Relaxed structures: P6322 SrTa4O11(11-20) on P42/mmc PtS(100)

1 cell of SrTa4O11(11-20) on 6 of PtS(100), with [1-100] along [010]; the film is strained by −0.9% and −3.6% in the plane and +3.0% along its normal. The learned potential PET-MAD placed the film on the substrate, for up to three pairs of terminations. DFT then relaxed up to 6 Å on each side of the interface, with the rest of the substrate held and the rest of the film rigid, and the same atoms of each slab alone.

The interface (132 O, 84 Pt, 84 S, 12 Sr and 48 Ta atoms), relaxed in r2SCAN+rVV10:
360
Lattice="10.4293 0 0 0 12.2425 0 0 0 57.6" pbc="T T F"
Pt 3.421 9.178 6.59
Pt 6.897 9.178 6.59
Pt 10.373 9.178 6.59
S 3.47 1.526 8
S 6.947 1.526 8
S 10.423 1.526 8
S 3.47 4.583 7.994
S 6.946 4.583 7.994
S 10.422 4.583 7.994
Pt 1.732 0.006 8.158
Pt 5.209 0.006 8.158
Pt 8.685 0.006 8.158
Pt 1.733 6.104 8.153
Pt 5.209 6.104 8.153
Pt 8.686 6.104 8.153
S 3.47 7.591 8.155
S 6.946 7.591 8.155
S 10.423 7.591 8.155
S 3.471 10.763 8.154
S 6.947 10.763 8.154
S 10.424 10.763 8.154
Pt 3.473 3.057 9.724
Pt 6.95 3.057 9.724
Pt 10.426 3.057 9.724
Pt 0 9.179 9.824
Pt 3.476 9.179 9.824
Pt 6.953 9.179 9.824
Pt 1.74 0.011 11.522
Pt 5.216 0.011 11.522
Pt 8.693 0.011 11.522
S 0.001 1.541 11.49
S 3.478 1.541 11.49
S 6.954 1.541 11.49
S 0.003 4.578 11.488
S 3.479 4.578 11.488
S 6.955 4.578 11.488
Pt 1.74 6.108 11.522
Pt 5.216 6.108 11.522
Pt 8.693 6.108 11.522
S 0.001 7.633 11.54
S 3.478 7.633 11.54
S 6.954 7.633 11.54
S 0.003 10.728 11.538
S 3.479 10.728 11.538
S 6.955 10.728 11.538
Pt 0 3.061 13.238
Pt 3.476 3.061 13.238
Pt 6.953 3.061 13.238
Pt 0 9.182 13.238
Pt 3.476 9.182 13.238
Pt 6.953 9.182 13.238
Pt 1.738 0 14.976
Pt 5.215 0 14.976
Pt 8.691 0 14.976
S 0 1.53 14.976
S 3.476 1.53 14.976
S 6.953 1.53 14.976
S 0 4.591 14.976
S 3.476 4.591 14.976
S 6.953 4.591 14.976
Pt 1.738 6.121 14.976
Pt 5.215 6.121 14.976
Pt 8.691 6.121 14.976
S 0 7.652 14.976
S 3.476 7.652 14.976
S 6.953 7.652 14.976
S 0 10.712 14.976
S 3.476 10.712 14.976
S 6.953 10.712 14.976
Pt 0 3.061 16.714
Pt 3.476 3.061 16.714
Pt 6.953 3.061 16.714
Pt 0 9.182 16.714
Pt 3.476 9.182 16.714
Pt 6.953 9.182 16.714
Pt 1.738 0 18.453
Pt 5.215 0 18.453
Pt 8.691 0 18.453
S 0 1.53 18.453
S 3.476 1.53 18.453
S 6.953 1.53 18.453
S 0 4.591 18.453
S 3.476 4.591 18.453
S 6.953 4.591 18.453
Pt 1.738 6.121 18.453
Pt 5.215 6.121 18.453
Pt 8.691 6.121 18.453
S 0 7.652 18.453
S 3.476 7.652 18.453
S 6.953 7.652 18.453
S 0 10.712 18.453
S 3.476 10.712 18.453
S 6.953 10.712 18.453
Pt 0 3.061 20.191
Pt 3.476 3.061 20.191
Pt 6.953 3.061 20.191
Pt 0 9.182 20.191
Pt 3.476 9.182 20.191
Pt 6.953 9.182 20.191
Pt 1.738 0 21.929
Pt 5.215 0 21.929
Pt 8.691 0 21.929
S 0 1.53 21.929
S 3.476 1.53 21.929
S 6.953 1.53 21.929
S 0 4.591 21.929
S 3.476 4.591 21.929
S 6.953 4.591 21.929
Pt 1.738 6.121 21.929
Pt 5.215 6.121 21.929
Pt 8.691 6.121 21.929
S 0 7.652 21.929
S 3.476 7.652 21.929
S 6.953 7.652 21.929
S 0 10.712 21.929
S 3.476 10.712 21.929
S 6.953 10.712 21.929
Pt 0 3.061 23.667
Pt 3.476 3.061 23.667
Pt 6.953 3.061 23.667
Pt 0 9.182 23.667
Pt 3.476 9.182 23.667
Pt 6.953 9.182 23.667
S 6.937 1.487 25.336
S 3.454 1.514 25.359
S 10.382 1.5 25.356
S 0.02 4.599 25.387
S 3.489 4.626 25.358
S 6.965 4.607 25.368
Pt 1.752 6.141 25.414
Pt 5.23 6.141 25.41
Pt 8.707 6.123 25.39
S -0.001 7.665 25.44
S 3.49 7.676 25.443
S 6.979 7.666 25.438
S 3.448 10.691 25.438
S 6.92 10.677 25.45
S 10.407 10.683 25.441
Pt 1.71 12.229 25.412
Pt 5.186 12.222 25.39
Pt 8.66 12.204 25.36
Pt 6.973 3.03 27.049
Pt 10.348 3.032 27.09
Pt 3.474 3.085 27.068
Pt 6.983 9.146 27.235
Pt 3.45 9.175 27.22
Pt 10.363 9.183 27.223
Pt 5.132 0.005 28.731
Pt 1.639 0.075 28.667
S 3.431 1.528 28.675
S 6.875 1.452 28.691
Pt 1.78 6.103 28.703
Pt 5.23 6.133 28.706
S 10.242 1.489 28.773
S 0.155 4.489 28.834
S 3.505 4.622 28.798
S 6.871 4.559 28.764
Pt 8.7 5.988 28.859
S 7.006 7.584 28.934
S 10.407 7.569 28.898
S 3.368 10.75 28.901
S 10.393 10.753 28.904
Pt 8.573 12.205 28.895
S 3.486 7.661 28.971
S 6.828 10.671 28.992
Pt 6.275 2.965 30.266
Pt 0.828 2.918 30.361
Pt 3.479 2.971 30.444
O 8.986 9.479 31.211
O 0.217 5.912 31.463
Ta 9.954 7.771 31.472
O 3.491 1.284 31.562
O 5.961 1.57 31.602
Sr 1.874 10.909 31.69
O 1.096 1.55 31.944
Sr 8.19 4.686 32.026
O 1.13 8.573 32.016
O 8.432 2.074 32.104
O 8.317 7.084 32.111
Ta 1.124 4.619 32.519
Ta 8.474 10.77 32.487
O 9.965 11.848 32.694
O 2.77 3.659 32.836
O 3.272 7.734 32.925
O 7.006 11.83 32.942
O 6.317 8.067 32.979
Ta 9.963 1.615 33.123
Ta 2.898 1.602 33.305
Ta 6.715 1.631 33.273
O 10.151 3.691 33.253
O 10.02 7.722 33.633
O 6.76 3.516 33.667
O 2.79 11.992 33.669
O 4.781 1.661 33.893
O 1.474 5.84 33.863
Ta 4.786 7.8 34.035
Ta 1.561 7.91 34.038
O 8.391 9.741 33.986
Ta 8.018 7.662 34.072
O 7.91 5.801 34.322
O 1.683 9.757 34.318
O 8.676 1.361 34.529
O 0.986 1.687 34.46
O 5.181 5.895 34.471
O 4.423 9.684 34.533
O 6.529 1.121 35.327
O 3.049 2.212 35.344
Ta 6.563 4.698 35.295
O 3.128 7.408 35.307
O 6.47 8.162 35.325
Ta 3.011 10.828 35.329
Sr 3.104 4.774 35.372
Sr 6.517 10.786 35.352
O 4.434 11.983 35.95
O 5.151 3.58 35.977
O 8.671 7.745 36.049
O 0.923 7.782 36.036
Ta 4.787 1.654 36.224
O 7.854 3.525 36.204
O 1.74 11.993 36.255
Ta 8.094 1.611 36.506
Ta 1.482 1.672 36.492
O 10.009 1.667 36.707
O 1.484 3.58 36.896
O 6.72 5.837 36.853
O 2.875 9.693 36.879
O 8.095 11.951 36.905
O 4.794 7.753 37.155
Ta 2.892 7.762 37.292
Ta 6.697 7.765 37.291
O 2.611 5.852 37.5
Ta 10.009 7.763 37.463
O 6.974 9.676 37.503
O 3.441 1.616 37.685
O 6.147 1.665 37.684
O 10.33 5.865 37.825
O 9.689 9.659 37.83
O 1.286 1.216 38.493
O 8.302 2.067 38.492
Ta 1.345 4.703 38.488
Sr 8.222 4.702 38.488
O 8.303 7.34 38.483
O 1.287 8.186 38.483
Sr 1.366 10.825 38.487
Ta 8.245 10.823 38.488
O 9.686 11.991 39.147
O 10.332 3.539 39.151
O 6.15 7.738 39.292
O 3.442 7.788 39.291
Ta 10.008 1.643 39.512
O 2.616 3.554 39.473
O 6.973 11.972 39.472
Ta 2.891 1.643 39.683
Ta 6.696 1.639 39.682
O 4.794 1.642 39.921
O 6.723 3.544 40.113
O 1.506 5.859 40.081
O 8.082 9.668 40.082
O 2.867 11.98 40.111
O 10.01 7.763 40.272
Ta 1.483 7.765 40.507
Ta 8.106 7.762 40.508
O 7.826 5.852 40.716
Ta 4.795 7.763 40.679
O 1.759 9.676 40.718
O 8.655 1.616 40.9
O 0.932 1.665 40.9
O 5.115 5.865 41.041
O 4.474 9.659 41.046
O 6.501 1.216 41.708
O 3.087 2.067 41.708
Sr 3.007 4.702 41.704
Ta 6.56 4.703 41.704
O 3.088 7.34 41.699
O 6.501 8.186 41.699
Ta 3.03 10.823 41.704
Sr 6.58 10.825 41.703
O 5.118 3.539 42.366
O 4.471 11.991 42.363
O 0.935 7.738 42.508
O 8.657 7.788 42.507
Ta 4.794 1.643 42.728
O 7.83 3.554 42.688
O 1.758 11.972 42.687
Ta 1.482 1.639 42.898
Ta 8.106 1.643 42.898
O 10.008 1.642 43.137
O 1.509 3.544 43.329
O 6.721 5.859 43.297
O 2.868 9.668 43.298
O 8.082 11.98 43.326
O 4.795 7.763 43.488
Ta 2.892 7.762 43.723
Ta 6.697 7.765 43.723
O 2.611 5.852 43.932
Ta 10.009 7.763 43.894
O 6.974 9.676 43.934
O 3.441 1.616 44.116
O 6.147 1.665 44.116
O 10.33 5.865 44.257
O 9.689 9.659 44.261
O 1.302 1.155 44.893
O 8.284 2.131 44.892
Ta 1.347 4.742 44.94
O 8.297 7.34 44.917
O 1.292 8.187 44.918
Ta 8.241 10.78 44.94
Sr 8.184 4.749 44.976
Sr 1.404 10.778 44.976
O 10.315 3.53 45.484
O 9.702 11.998 45.481
Ta 10.006 1.642 45.784
O 2.635 3.558 45.825
O 6.145 7.655 45.793
O 3.446 7.88 45.791
O 6.952 11.966 45.819
Ta 6.774 1.57 46.058
Ta 2.81 1.709 46.058
O 4.792 1.637 46.449
O 1.404 5.823 46.517
O 8.188 9.701 46.514
O 6.727 3.433 46.741
O 10.008 7.759 46.714
O 2.851 12.09 46.745
Ta 1.457 7.681 46.992
Ta 8.125 7.843 46.992
O 8.694 1.526 47.218
O 0.881 1.762 47.221
O 7.861 5.803 47.25
Ta 4.795 7.772 47.219
O 1.715 9.723 47.256
O 5.23 5.814 47.651
O 4.352 9.72 47.659
O 6.561 1 48.042
O 3.014 2.274 48.044
O 3.088 7.006 48.03
O 6.5 8.53 48.036
Ta 6.681 4.738 48.267
Ta 2.893 10.788 48.274
Ta 4.791 1.641 48.478
O 8.505 7.725 48.908
O 1.081 7.792 48.91
O 4.329 0.019 49.247
Ta 1.36 1.607 49.175
Ta 8.206 1.675 49.176
O 5.245 3.272 49.233
O 7.855 3.462 49.306
O 1.727 12.065 49.316
Sr 3.249 4.678 49.497
O 4.795 7.768 49.47
Sr 6.304 10.848 49.566
O 9.998 1.633 49.729
Ta 6.794 7.638 49.798
Ta 2.797 7.881 49.8
O 6.708 5.726 49.962
O 2.877 9.796 49.966
O 7.436 0.585 50.389
O 2.111 2.719 50.377
O 2.71 6.563 51.001
O 6.883 8.942 51.018

The strained slab of P6322 SrTa4O11(11-20) alone (132 O, 12 Sr and 48 Ta atoms), relaxed in r2SCAN+rVV10:
192
Lattice="10.4293 0 0 0 12.2425 0 0 0 33.6" pbc="T T F"
O 9.213 9.576 6.846
O 6.029 2.94 6.889
O 0.028 5.899 7.01
O 0.366 2.9 7.293
O 2.164 0.923 7.353
Ta 9.927 7.749 7.407
O 8.336 2.167 7.696
Sr 7.825 4.73 7.681
O 8.196 7.156 7.799
O 1.192 8.439 7.772
Sr 1.673 10.86 7.83
O 7.003 12.085 7.911
Ta 8.452 10.932 8.015
Ta 0.829 4.476 8.197
Ta 6.435 1.953 8.287
O 9.886 12.087 8.273
O 2.489 3.621 8.707
O 3.303 7.761 8.699
O 6.22 8.041 8.726
O 4.653 1.491 8.783
Ta 9.825 1.894 8.838
Ta 2.767 1.607 8.9
O 9.888 3.905 9.344
O 6.647 3.507 9.422
O 9.919 7.841 9.358
O 1.347 5.917 9.47
O 8.17 9.916 9.507
O 2.845 11.973 9.546
Ta 7.909 7.704 9.82
Ta 1.591 7.82 9.805
Ta 4.756 7.795 9.867
O 0.983 1.639 10.005
O 7.769 5.869 10.006
O 1.653 9.727 10.072
O 8.714 1.497 10.265
O 5.114 5.889 10.263
O 4.405 9.677 10.349
O 6.414 1.192 10.985
O 3.119 2.058 11.007
Sr 2.981 4.728 11.011
Ta 6.482 4.651 11.046
O 3.083 7.355 11.063
O 6.45 8.225 11.075
Ta 2.987 10.831 11.087
Sr 6.476 10.857 11.105
O 5.064 3.582 11.728
O 0.881 7.748 11.775
O 8.639 7.786 11.77
O 4.421 11.946 11.805
Ta 4.786 1.614 12.04
O 7.8 3.546 11.979
O 1.683 11.978 12.024
Ta 1.467 1.646 12.197
Ta 8.042 1.62 12.16
O 10.002 1.667 12.386
O 1.504 3.545 12.631
O 6.708 5.856 12.568
O 8.05 11.98 12.643
O 2.821 9.663 12.655
O 4.772 7.75 12.872
Ta 2.866 7.758 13.037
Ta 6.672 7.761 13.036
O 2.586 5.848 13.246
Ta 9.984 7.759 13.208
O 6.948 9.672 13.248
O 3.416 1.612 13.43
O 6.121 1.661 13.43
O 10.305 5.861 13.571
O 9.663 9.655 13.575
O 1.261 1.212 14.238
O 8.277 2.064 14.238
Ta 1.32 4.699 14.233
Sr 8.196 4.699 14.234
O 8.277 7.336 14.228
O 1.262 8.182 14.229
Sr 1.341 10.821 14.233
Ta 8.219 10.819 14.233
O 10.307 3.535 14.896
O 9.66 11.987 14.892
O 6.125 7.734 15.038
O 3.417 7.784 15.037
O 2.59 3.551 15.218
O 6.947 11.968 15.217
Ta 9.983 1.639 15.257
Ta 2.866 1.639 15.428
Ta 6.671 1.636 15.428
O 4.769 1.638 15.666
O 1.481 5.855 15.827
O 8.057 9.664 15.827
O 6.698 3.54 15.858
O 2.842 11.976 15.856
O 9.984 7.76 16.018
Ta 1.457 7.761 16.252
Ta 8.081 7.758 16.253
Ta 4.769 7.759 16.424
O 7.801 5.848 16.462
O 1.734 9.672 16.464
O 8.63 1.612 16.646
O 0.907 1.661 16.645
O 5.09 5.861 16.787
O 4.449 9.655 16.791
Sr 2.982 4.699 17.449
Ta 6.535 4.699 17.449
O 3.063 7.336 17.444
O 6.476 8.182 17.444
Ta 3.005 10.819 17.449
Sr 6.555 10.821 17.448
O 6.476 1.212 17.454
O 3.062 2.064 17.454
O 5.093 3.535 18.112
O 4.446 11.987 18.108
O 0.91 7.734 18.253
O 8.631 7.784 18.253
O 7.805 3.551 18.434
O 1.733 11.968 18.433
Ta 4.768 1.639 18.473
Ta 1.456 1.636 18.643
Ta 8.081 1.639 18.644
O 9.983 1.638 18.882
O 6.696 5.855 19.043
O 2.842 9.664 19.043
O 1.483 3.54 19.074
O 8.057 11.976 19.072
O 4.77 7.76 19.233
Ta 2.866 7.758 19.469
Ta 6.672 7.761 19.468
Ta 9.984 7.759 19.64
O 2.586 5.848 19.677
O 6.948 9.672 19.68
O 3.416 1.612 19.861
O 6.121 1.661 19.861
O 10.305 5.861 20.002
O 9.663 9.655 20.007
O 1.276 1.151 20.639
O 8.258 2.127 20.638
Ta 1.322 4.738 20.685
Sr 8.159 4.745 20.722
O 8.272 7.336 20.663
O 1.267 8.183 20.663
Sr 1.378 10.774 20.721
Ta 8.215 10.776 20.685
O 10.289 3.527 21.229
O 9.676 11.994 21.226
Ta 9.98 1.638 21.529
O 6.12 7.652 21.538
O 3.421 7.876 21.536
O 2.61 3.554 21.57
O 6.926 11.962 21.565
Ta 6.749 1.566 21.804
Ta 2.785 1.705 21.804
O 4.766 1.633 22.194
O 1.379 5.819 22.263
O 8.163 9.697 22.26
O 6.702 3.429 22.486
O 9.982 7.755 22.46
O 2.825 12.086 22.49
Ta 1.432 7.677 22.737
Ta 8.1 7.84 22.738
O 8.669 1.522 22.963
O 0.856 1.758 22.967
O 7.836 5.799 22.995
Ta 4.769 7.768 22.964
O 1.69 9.72 23.002
O 5.205 5.81 23.396
O 4.326 9.716 23.404
O 6.535 0.996 23.787
O 2.989 2.27 23.79
O 3.063 7.002 23.776
O 6.475 8.527 23.781
Ta 6.655 4.734 24.012
Ta 2.868 10.784 24.019
Ta 4.765 1.637 24.223
O 8.48 7.721 24.654
O 1.055 7.788 24.655
Ta 1.335 1.603 24.92
Ta 8.181 1.671 24.922
O 4.303 0.015 24.992
O 5.219 3.269 24.979
O 7.83 3.458 25.051
O 1.701 12.061 25.061
Sr 3.223 4.674 25.242
O 4.77 7.764 25.216
Sr 6.279 10.845 25.311
O 9.973 1.629 25.474
Ta 6.769 7.634 25.544
Ta 2.772 7.877 25.545
O 6.683 5.722 25.708
O 2.851 9.792 25.711
O 7.411 0.581 26.134
O 2.086 2.715 26.123
O 2.685 6.559 26.747
O 6.857 8.938 26.763

The interface (132 O, 84 Pt, 84 S, 12 Sr and 48 Ta atoms), relaxed in r2SCAN+rVV10:
360
Lattice="10.4293 0 0 0 12.2425 0 0 0 57.6" pbc="T T F"
Pt 3.421 9.178 6.88
Pt 6.897 9.178 6.88
Pt 10.373 9.178 6.88
S 3.47 1.526 8.289
S 6.947 1.526 8.289
S 10.423 1.526 8.289
S 3.47 4.583 8.283
S 6.946 4.583 8.283
S 10.422 4.583 8.283
Pt 1.732 0.006 8.447
Pt 5.209 0.006 8.447
Pt 8.685 0.006 8.447
Pt 1.733 6.104 8.442
Pt 5.209 6.104 8.442
Pt 8.686 6.104 8.442
S 3.47 7.591 8.444
S 6.946 7.591 8.444
S 10.423 7.591 8.444
S 3.471 10.763 8.443
S 6.947 10.763 8.443
S 10.424 10.763 8.443
Pt 3.473 3.057 10.013
Pt 6.95 3.057 10.013
Pt 10.426 3.057 10.013
Pt 0 9.179 10.113
Pt 3.476 9.179 10.113
Pt 6.953 9.179 10.113
Pt 1.74 0.011 11.811
Pt 5.216 0.011 11.811
Pt 8.693 0.011 11.811
S 0.001 1.541 11.779
S 3.478 1.541 11.779
S 6.954 1.541 11.779
S 0.003 4.578 11.777
S 3.479 4.578 11.777
S 6.955 4.578 11.777
Pt 1.74 6.108 11.811
Pt 5.216 6.108 11.811
Pt 8.693 6.108 11.811
S 0.001 7.633 11.829
S 3.478 7.633 11.829
S 6.954 7.633 11.829
S 0.003 10.728 11.827
S 3.479 10.728 11.827
S 6.955 10.728 11.827
Pt 0 3.061 13.527
Pt 3.476 3.061 13.527
Pt 6.953 3.061 13.527
Pt 0 9.182 13.527
Pt 3.476 9.182 13.527
Pt 6.953 9.182 13.527
Pt 1.738 0 15.265
Pt 5.215 0 15.265
Pt 8.691 0 15.265
S 0 1.53 15.265
S 3.476 1.53 15.265
S 6.953 1.53 15.265
S 0 4.591 15.265
S 3.476 4.591 15.265
S 6.953 4.591 15.265
Pt 1.738 6.121 15.265
Pt 5.215 6.121 15.265
Pt 8.691 6.121 15.265
S 0 7.652 15.265
S 3.476 7.652 15.265
S 6.953 7.652 15.265
S 0 10.712 15.265
S 3.476 10.712 15.265
S 6.953 10.712 15.265
Pt 0 3.061 17.003
Pt 3.476 3.061 17.003
Pt 6.953 3.061 17.003
Pt 0 9.182 17.003
Pt 3.476 9.182 17.003
Pt 6.953 9.182 17.003
Pt 1.738 0 18.741
Pt 5.215 0 18.741
Pt 8.691 0 18.741
S 0 1.53 18.741
S 3.476 1.53 18.741
S 6.953 1.53 18.741
S 0 4.591 18.741
S 3.476 4.591 18.741
S 6.953 4.591 18.741
Pt 1.738 6.121 18.741
Pt 5.215 6.121 18.741
Pt 8.691 6.121 18.741
S 0 7.652 18.741
S 3.476 7.652 18.741
S 6.953 7.652 18.741
S 0 10.712 18.741
S 3.476 10.712 18.741
S 6.953 10.712 18.741
Pt 0 3.061 20.48
Pt 3.476 3.061 20.48
Pt 6.953 3.061 20.48
Pt 0 9.182 20.48
Pt 3.476 9.182 20.48
Pt 6.953 9.182 20.48
Pt 1.738 0 22.218
Pt 5.215 0 22.218
Pt 8.691 0 22.218
S 0 1.53 22.218
S 3.476 1.53 22.218
S 6.953 1.53 22.218
S 0 4.591 22.218
S 3.476 4.591 22.218
S 6.953 4.591 22.218
Pt 1.738 6.121 22.218
Pt 5.215 6.121 22.218
Pt 8.691 6.121 22.218
S 0 7.652 22.218
S 3.476 7.652 22.218
S 6.953 7.652 22.218
S 0 10.712 22.218
S 3.476 10.712 22.218
S 6.953 10.712 22.218
Pt 0 3.061 23.956
Pt 3.476 3.061 23.956
Pt 6.953 3.061 23.956
Pt 0 9.182 23.956
Pt 3.476 9.182 23.956
Pt 6.953 9.182 23.956
S 3.508 1.511 25.65
S 3.43 4.612 25.648
S 6.92 4.614 25.648
S 0.039 1.532 25.704
S 6.993 1.507 25.653
S 10.391 4.587 25.698
Pt 1.693 6.129 25.681
Pt 5.174 6.131 25.691
Pt 8.655 6.134 25.715
S 3.433 7.651 25.684
S 6.916 7.661 25.711
S 10.398 7.672 25.731
S 0.041 10.695 25.733
S 3.5 10.701 25.706
S 6.995 10.694 25.71
Pt 1.772 12.236 25.678
Pt 5.252 12.228 25.698
Pt 8.734 12.232 25.704
Pt 3.422 3.058 27.356
Pt 6.985 3.065 27.355
Pt 3.411 9.132 27.437
Pt 0.015 3.07 27.468
Pt 0.053 9.161 27.511
Pt 6.974 9.156 27.473
Pt 5.325 0.049 28.881
Pt 8.829 0.087 29.04
S 3.634 1.552 29.043
S 6.878 4.587 29.037
Pt 5.121 6.032 28.984
Pt 8.596 6.08 29.002
S 7.073 10.826 29.037
S 7.048 1.557 29.058
S 3.39 4.541 29.098
S 3.394 7.536 29.08
S 3.542 10.74 29.096
Pt 1.86 0.106 29.162
S 10.282 4.555 29.192
Pt 1.645 6.023 29.16
S 6.844 7.593 29.17
S 10.378 7.576 29.18
S 0.143 10.772 29.189
S 0.094 1.651 29.291
Pt 4.094 3.025 30.64
Pt 6.955 3.079 30.728
Pt 10.012 3.18 30.99
O 8.655 9.409 31.031
O 5.599 9.721 31.367
Ta 7.293 10.575 31.576
Ta 3.829 10.348 31.661
Ta 0.091 10.35 31.679
O 7.497 0.231 31.788
O 3.06 8.423 31.79
O 4.093 12.12 31.754
O 0.027 0.077 31.855
O 6.859 4.58 32.101
Sr 8.843 6.983 32.091
O 4.383 4.232 32.176
O 0.4 8.582 32.301
Sr 2.19 1.22 32.476
O 9.281 4.51 32.456
O 1.897 10.694 32.484
O 2.013 3.696 32.8
Ta 8.965 0.887 32.927
O 8.997 10.775 32.856
O 10.309 2.3 32.996
Ta 2.012 7.479 32.981
O 0.627 6.111 33.118
O 7.72 2.292 33.531
O 6.799 10.355 33.53
Ta 0.405 4.257 33.663
O 3.296 6.233 33.686
O 4.072 10.197 33.651
Ta 7.461 4.241 33.799
Ta 3.654 4.28 33.834
O 3.656 2.349 34.339
O 7.67 6.157 34.276
O 5.618 4.235 34.481
O 2.091 8.437 34.557
O 0.338 10.415 34.552
O 9.011 0.227 34.664
Ta 2.228 10.452 34.723
O 2.482 0.062 34.845
O 8.624 8.53 34.805
Ta 8.889 10.369 34.821
Ta 5.544 10.355 34.991
O 9.449 4.138 35.055
O 5.204 0.005 35.245
O 1.698 4.385 35.163
O 5.942 8.481 35.309
Ta 3.781 1.245 35.882
Ta 7.42 7.271 35.861
O 3.826 9.937 35.949
O 7.276 10.838 35.935
Sr 7.288 1.258 35.986
O 7.347 3.758 35.97
O 3.861 4.749 35.963
Sr 3.841 7.283 35.952
O 5.994 6.165 36.539
O 5.207 2.337 36.616
O 1.698 10.404 36.705
Ta 5.596 4.25 36.819
O 9.414 10.394 36.758
O 2.495 2.318 36.896
O 8.694 6.195 36.882
Ta 2.28 4.254 37.103
Ta 8.904 4.258 37.103
O 0.378 4.256 37.342
O 3.666 0.04 37.503
O 8.88 2.352 37.531
O 2.307 6.158 37.534
O 7.519 8.474 37.502
O 5.593 10.378 37.693
Ta 3.69 10.376 37.928
Ta 7.496 10.38 37.928
O 7.772 0.048 38.139
O 3.41 8.467 38.137
Ta 0.379 10.377 38.099
O 4.239 4.231 38.321
O 6.945 4.28 38.321
O 0.058 0.031 38.467
O 0.699 8.48 38.462
Sr 2.164 1.197 39.124
Ta 9.043 1.195 39.124
O 2.085 3.831 39.129
O 9.1 4.682 39.129
Ta 2.144 7.318 39.124
Sr 9.02 7.317 39.125
O 9.101 9.955 39.119
O 2.085 10.801 39.12
O 0.055 2.363 39.783
O 0.701 6.154 39.787
O 4.24 10.402 39.928
O 6.948 10.353 39.929
O 7.771 2.344 40.108
Ta 0.377 4.258 40.148
O 3.414 6.169 40.109
Ta 3.689 4.258 40.319
Ta 7.495 4.254 40.319
O 5.592 4.256 40.557
O 8.881 0.04 40.719
O 3.666 2.352 40.747
O 7.522 6.158 40.749
O 2.305 8.474 40.718
O 0.379 10.378 40.909
Ta 2.281 10.38 41.143
Ta 8.905 10.376 41.144
Ta 5.593 10.377 41.315
O 2.557 0.048 41.355
O 8.624 8.467 41.353
O 9.454 4.231 41.537
O 1.73 4.28 41.536
O 5.272 0.031 41.682
O 5.914 8.48 41.678
Ta 3.828 1.195 42.34
Sr 7.379 1.197 42.339
O 7.299 3.831 42.345
O 3.885 4.682 42.345
Sr 3.805 7.317 42.34
Ta 7.359 7.318 42.34
O 3.886 9.955 42.335
O 7.3 10.801 42.335
O 5.269 2.363 42.999
O 5.916 6.154 43.003
O 1.733 10.353 43.144
O 9.455 10.402 43.144
O 2.556 2.344 43.324
O 8.629 6.169 43.325
Ta 5.592 4.258 43.364
Ta 2.28 4.254 43.535
Ta 8.904 4.258 43.535
O 0.378 4.256 43.773
O 3.666 0.04 43.934
O 7.519 8.474 43.934
O 8.88 2.352 43.963
O 2.307 6.158 43.965
O 5.593 10.378 44.124
Ta 3.69 10.376 44.36
Ta 7.496 10.38 44.359
Ta 0.379 10.377 44.531
O 7.772 0.048 44.571
O 3.41 8.467 44.568
O 0.071 0.067 44.827
O 4.27 4.251 44.8
O 6.912 4.264 44.801
O 0.685 8.444 44.824
Ta 9.066 1.117 45.513
Sr 2.183 1.151 45.507
O 2.1 3.764 45.542
O 9.082 4.747 45.543
Ta 2.119 7.393 45.512
Sr 9.002 7.364 45.509
O 9.023 9.909 45.542
O 2.162 10.848 45.543
O 0.033 2.373 46.165
O 0.72 6.141 46.166
Ta 0.378 4.256 46.411
O 6.893 10.264 46.441
O 4.296 10.493 46.441
O 7.715 2.294 46.559
Ta 7.564 4.126 46.635
Ta 3.616 4.388 46.634
O 3.467 6.221 46.562
O 0.377 10.376 46.86
O 5.591 4.258 47.105
O 8.884 0.094 47.168
O 3.776 2.36 47.182
O 7.409 6.153 47.183
O 2.298 8.422 47.166
Ta 2.25 10.334 47.576
Ta 8.929 10.422 47.575
O 9.498 4.242 47.887
O 1.68 4.269 47.887
Ta 5.592 10.377 47.904
O 2.536 0.121 47.972
O 8.644 8.393 47.973
O 5.231 0.054 48.538
O 5.95 8.456 48.534
O 3.805 4.688 48.649
Ta 3.784 1.302 48.682
O 7.374 3.822 48.652
Ta 7.398 7.209 48.683
O 3.814 9.94 48.826
O 7.367 10.818 48.824
Sr 7.486 1.064 49.086
Ta 5.59 4.256 49.125
Sr 3.697 7.452 49.087
O 1.102 10.26 49.166
O 10.075 10.505 49.166
O 5.266 2.512 49.726
O 5.909 6 49.728
Ta 2.164 4.184 49.806
Ta 9.018 4.33 49.804
O 2.701 2.337 49.964
O 8.473 6.175 49.97
O 0.377 4.268 50.372
O 8.425 2.909 50.718
O 2.772 5.59 50.73
